Relaxed structures: P63/mmc Hf(10-11) on Fm-3m LaH2(110)

5 cells of Hf(10-11) on 4 of LaH2(110), with [1-543] along [1-1-1]; the film is strained by +0.4% and −1.4% in the plane and +0.4% along its normal. The learned potential PET-MAD placed the film on the substrate, for up to three pairs of terminations. DFT then relaxed up to 6 Å on each side of the interface, with the rest of the substrate held and the rest of the film rigid, and the same atoms of each slab alone.

The interface (H48Hf50La24), relaxed in r2SCAN+rVV10:
122
Lattice="7.9914 5.6508 0 -7.9914 5.6508 0 0 0 35.84" pbc="T T F"
H 0.001 1.511 6.827
H -3.998 4.144 6.83
H -0.003 4.144 6.83
H 3.993 4.144 6.83
H -3.995 7.161 6.827
H 0.001 7.161 6.827
H 3.997 7.161 6.827
H -0.003 9.795 6.83
La -1.995 2.832 7.062
La 2.001 2.832 7.062
La -1.995 8.483 7.062
La 2.001 8.483 7.062
La -0.003 0.003 8.801
La -3.999 5.653 8.801
La -0.003 5.653 8.801
La 3.992 5.653 8.801
H -5.999 4.267 8.851
H -2.003 4.267 8.851
H 1.993 4.267 8.851
H 5.988 4.267 8.851
H -6.002 7.042 8.852
H -2.006 7.042 8.852
H 1.989 7.042 8.852
H 5.985 7.042 8.852
H -0.003 1.398 10.848
La -1.998 2.827 10.843
La 1.998 2.827 10.843
H -4.001 4.256 10.849
H -0.005 4.256 10.849
H 3.991 4.256 10.849
H -3.999 7.049 10.848
H -0.003 7.049 10.848
H 3.993 7.049 10.848
La -1.998 8.478 10.843
La 1.998 8.478 10.843
H -0.005 9.907 10.849
H -1.996 1.419 12.819
H 2.001 1.417 12.815
H -1.99 4.25 12.81
H 1.995 4.252 12.806
La -3.986 5.664 12.834
La 3.991 5.664 12.834
La 0.002 11.287 12.841
La 0.002 5.678 12.853
H -1.993 7.119 12.867
H 1.998 7.12 12.869
H -2.003 9.855 12.86
H 2.007 9.855 12.859
H 0.006 1.466 14.719
H -3.974 4.202 14.72
H 0.007 4.184 14.736
H 3.989 4.2 14.722
La -1.977 2.829 14.814
La 1.991 2.829 14.806
H -3.979 7.113 14.785
H 0.009 7.14 14.828
H 3.993 7.114 14.784
H 0.007 9.887 14.83
La -1.986 8.516 14.876
La 2.002 8.518 14.877
La -3.964 5.576 16.701
La 0.018 5.585 16.712
La 3.99 5.581 16.702
La 0.02 0.219 16.764
H -1.93 1.595 16.887
H 1.966 1.597 16.877
H 3.455 8.824 16.87
H -3.392 8.855 16.881
H -1.924 4.094 16.957
H 1.963 4.092 16.95
H -1.478 7.383 18.01
H 1.542 7.376 18.006
Hf -1.566 2.764 18.626
Hf 1.626 2.763 18.619
Hf -3.102 8.479 18.878
Hf 3.161 8.477 18.879
Hf 0.032 8.454 19.018
Hf -1.65 5.905 19.533
Hf 1.707 5.906 19.536
Hf -4.811 5.886 19.622
Hf 4.877 5.888 19.62
Hf 0.031 0.201 19.65
Hf 0.03 3.991 21.244
Hf -3.14 3.993 21.345
Hf 3.202 3.994 21.341
Hf -1.581 9.661 21.439
Hf 1.64 9.662 21.442
Hf -1.547 1.452 21.866
Hf 1.612 1.452 21.866
Hf 0.03 7.036 21.864
Hf -3.19 7.067 21.871
Hf 3.252 7.067 21.871
Hf -4.765 5.318 23.839
Hf -1.568 5.318 23.839
Hf 1.629 5.318 23.839
Hf 4.825 5.318 23.839
Hf 0.03 10.969 23.839
Hf -3.164 2.712 24.246
Hf 0.032 2.712 24.246
Hf 3.229 2.712 24.246
Hf -1.566 8.363 24.246
Hf 1.63 8.363 24.246
Hf -6.363 6.587 26.258
Hf -3.166 6.587 26.258
Hf 0.03 6.587 26.258
Hf 3.227 6.587 26.258
Hf 6.424 6.587 26.258
Hf -4.753 3.985 26.739
Hf -1.557 3.985 26.739
Hf 1.64 3.985 26.739
Hf 4.836 3.985 26.739
Hf 0.042 9.636 26.739
Hf 0.037 2.117 28.625
Hf -4.758 7.768 28.625
Hf -1.561 7.768 28.625
Hf 1.635 7.768 28.625
Hf 4.832 7.768 28.625
Hf -6.354 5.222 29
Hf -3.158 5.222 29
Hf 0.039 5.222 29
Hf 3.236 5.222 29
Hf 6.432 5.222 29

The strained slab of P63/mmc Hf(10-11) alone (Hf50), relaxed in r2SCAN+rVV10:
50
Lattice="7.9914 5.6508 0 -7.9914 5.6508 0 0 0 23.04" pbc="T T F"
Hf -1.547 2.683 6.538
Hf 1.649 2.683 6.538
Hf -3.146 8.334 6.538
Hf 0.051 8.334 6.538
Hf 3.248 8.334 6.538
Hf 0.052 0.133 6.941
Hf -4.743 5.783 6.941
Hf -1.547 5.783 6.941
Hf 1.65 5.783 6.941
Hf 4.846 5.783 6.941
Hf -3.146 3.933 8.865
Hf 0.051 3.933 8.865
Hf 3.248 3.933 8.865
Hf -1.547 9.583 8.865
Hf 1.649 9.584 8.865
Hf -1.547 1.346 9.284
Hf 1.65 1.346 9.284
Hf -3.145 6.997 9.284
Hf 0.052 6.997 9.284
Hf 3.248 6.996 9.284
Hf -4.744 5.276 11.318
Hf -1.548 5.276 11.318
Hf 1.649 5.276 11.318
Hf 4.846 5.276 11.318
Hf 0.051 10.927 11.318
Hf -3.144 2.67 11.725
Hf 0.052 2.67 11.725
Hf 3.249 2.67 11.725
Hf -1.546 8.32 11.725
Hf 1.651 8.32 11.725
Hf -6.342 6.544 13.737
Hf -3.146 6.544 13.737
Hf 0.051 6.544 13.737
Hf 3.248 6.544 13.737
Hf 6.444 6.544 13.737
Hf -4.733 3.943 14.218
Hf -1.536 3.943 14.218
Hf 1.66 3.943 14.218
Hf 4.857 3.943 14.218
Hf 0.062 9.594 14.218
Hf 0.057 2.075 16.104
Hf -4.738 7.726 16.104
Hf -1.541 7.726 16.104
Hf 1.655 7.726 16.104
Hf 4.852 7.726 16.104
Hf -6.334 5.18 16.479
Hf -3.137 5.18 16.479
Hf 0.059 5.18 16.479
Hf 3.256 5.18 16.479
Hf 6.452 5.18 16.479
